Relaxed crystal structures

CsK2Ag3Sb2 (R-3m), relaxed in r2SCAN:
{"group": "R-3m", "cell": {"a": 6.271, "c": 23.123}, "sites": [["Cs", "3b", 0, 0, 0.5], ["K", "6c", 0, 0, 0.0865], ["Ag", "9e", 0.5, 0, 0], ["Sb", "6c", 0, 0, 0.2458]]}

Cs2KAg3Sb2 (R-3m), relaxed in r2SCAN:
{"group": "R-3m", "cell": {"a": 6.632, "c": 23.042}, "sites": [["K", "3b", 0, 0, 0.5], ["Cs", "6c", 0, 0, 0.0863], ["Ag", "9e", 0.5, 0, 0], ["Sb", "6c", 0, 0, 0.25]]}
